Relaxed surfaces of OCaLi4 (P3m1)

Miller indices refer to the conventional cell with roughly a = 3.4 Å, c = 33.8 Å. A slab's termination, or an adsorbate's site, needn't be the most stable one. Unless it was free, the lattice is the bulk crystal's, which may come from another functional.

A (0001) slab (3 Ca, 12 Li and 3 O atoms), relaxed in r2SCAN with the first 12 atoms held:
18
Lattice="3.315 0 0 -1.6575 2.8709 0 0 0 50.0633" pbc="T T F"
Ca 0 0 12.464
O 0 1.914 14.012
Ca 1.658 0.957 15.298
Li 0 1.914 18.231
Li 0 0 20.734
Li 1.658 0.957 23.177
Li 0 1.914 25.595
Li 0 0 28.019
Li 1.658 0.957 30.448
Li 0 1.914 32.89
Li 0 0 35.333
Li 1.658 0.957 37.771
Li 1.658 0.957 7.539
O 0 0 8.346
Ca 0 1.914 9.657
O 1.658 0.957 11.16
Li 0 1.914 40.21
Li 0 0 42.561

A (0001) slab (3 Ca, 12 Li and 3 O atoms), relaxed in RPBE with the first 13 atoms held:
18
Lattice="3.315 0 0 -1.6575 2.8709 0 0 0 50.0954" pbc="T T F"
O 1.658 0.957 11.304
Ca 0 0 12.598
O 0 1.914 14.194
Ca 1.658 0.957 15.509
Li 0 1.914 18.456
Li 0 0 20.932
Li 1.658 0.957 23.354
Li 0 1.914 25.755
Li 0 0 28.162
Li 1.658 0.957 30.573
Li 0 1.914 32.993
Li 0 0 35.414
Li 1.658 0.957 37.834
Li 1.658 0.957 7.562
O 0 0 8.394
Ca 0 1.914 9.738
Li 0 1.914 40.27
Li 0 0 42.621

A (0001) slab with N added as an adsorbate (9 Ca, 36 Li, 1 N and 9 O atoms), relaxed in RPBE with the first 45 atoms held:
55
Lattice="0 5.7418 0 -4.9725 2.8709 0 0 0 50.0954" pbc="T T F"
Li 0 0 6.225
Li -1.658 2.871 6.225
Li -3.315 5.742 6.225
Li -3.315 1.914 8.575
Li 0 1.914 8.575
Li -1.658 4.785 8.575
Li -1.658 0.957 11.012
Li -3.315 3.828 11.012
Li 0 3.828 11.012
Li 0 0 13.431
Li -1.658 2.871 13.431
Li -3.315 5.742 13.431
Li -3.315 1.914 15.853
Li 0 1.914 15.853
Li -1.658 4.785 15.853
Li -1.658 0.957 18.273
Li -3.315 3.828 18.273
Li 0 3.828 18.273
Li 0 0 20.684
Li -1.658 2.871 20.684
Li -3.315 5.742 20.684
Li -3.315 1.914 23.09
Li 0 1.914 23.09
Li -1.658 4.785 23.09
Li -1.658 0.957 25.491
Li -3.315 3.828 25.491
Li 0 3.828 25.491
Li 0 0 27.914
Li -1.658 2.871 27.914
Li -3.315 5.742 27.914
Li -3.315 1.914 30.39
Li 0 1.914 30.39
Li -1.658 4.785 30.39
Ca -1.658 0.957 33.337
Ca -3.315 3.828 33.337
Ca 0 3.828 33.337
O -3.315 1.914 34.651
O 0 1.914 34.651
O -1.658 4.785 34.651
Ca 0 0 36.248
Ca -1.658 2.871 36.248
Ca -3.315 5.742 36.248
O -1.658 0.957 37.542
O -3.315 3.828 37.542
O 0 3.828 37.542
Ca -3.264 1.884 39.146
Ca 0 1.973 39.148
Ca -1.709 4.755 39.148
O -4.971 2.87 40.287
O -1.658 2.871 40.454
O -3.315 5.742 40.454
Li -1.723 0.995 41.47
Li -0.001 3.756 41.467
Li -3.253 3.865 41.467
N -0.002 0.001 41.831

A (0001) slab with N added as an adsorbate (9 Ca, 36 Li, 1 N and 9 O atoms), relaxed in RPBE with the first 48 atoms held:
55
Lattice="0 5.7418 0 -4.9725 2.8709 0 0 0 50.0954" pbc="T T F"
Li -1.658 0.957 6.312
Li -3.315 3.828 6.312
Li 0 3.828 6.312
O 0 0 7.144
O -1.658 2.871 7.144
O -3.315 5.742 7.144
Ca -3.315 1.914 8.488
Ca 0 1.914 8.488
Ca -1.658 4.785 8.488
O -1.658 0.957 10.054
O -3.315 3.828 10.054
O 0 3.828 10.054
Ca 0 0 11.348
Ca -1.658 2.871 11.348
Ca -3.315 5.742 11.348
O -3.315 1.914 12.944
O 0 1.914 12.944
O -1.658 4.785 12.944
Ca -1.658 0.957 14.259
Ca -3.315 3.828 14.259
Ca 0 3.828 14.259
Li -3.315 1.914 17.206
Li 0 1.914 17.206
Li -1.658 4.785 17.206
Li 0 0 19.682
Li -1.658 2.871 19.682
Li -3.315 5.742 19.682
Li -1.658 0.957 22.104
Li -3.315 3.828 22.104
Li 0 3.828 22.104
Li -3.315 1.914 24.505
Li 0 1.914 24.505
Li -1.658 4.785 24.505
Li 0 0 26.912
Li -1.658 2.871 26.912
Li -3.315 5.742 26.912
Li -1.658 0.957 29.323
Li -3.315 3.828 29.323
Li 0 3.828 29.323
Li -3.315 1.914 31.743
Li 0 1.914 31.743
Li -1.658 4.785 31.743
Li 0 0 34.164
Li -1.658 2.871 34.164
Li -3.315 5.742 34.164
Li -1.658 0.957 36.584
Li -3.315 3.828 36.584
Li 0 3.828 36.584
Li -3.064 1.769 39.117
Li -0.251 1.769 39.117
Li -1.658 5.074 39.117
N -1.658 0.957 40.247
Li -0.236 0.136 41.225
Li -1.658 2.598 41.225
Li -3.079 5.878 41.225
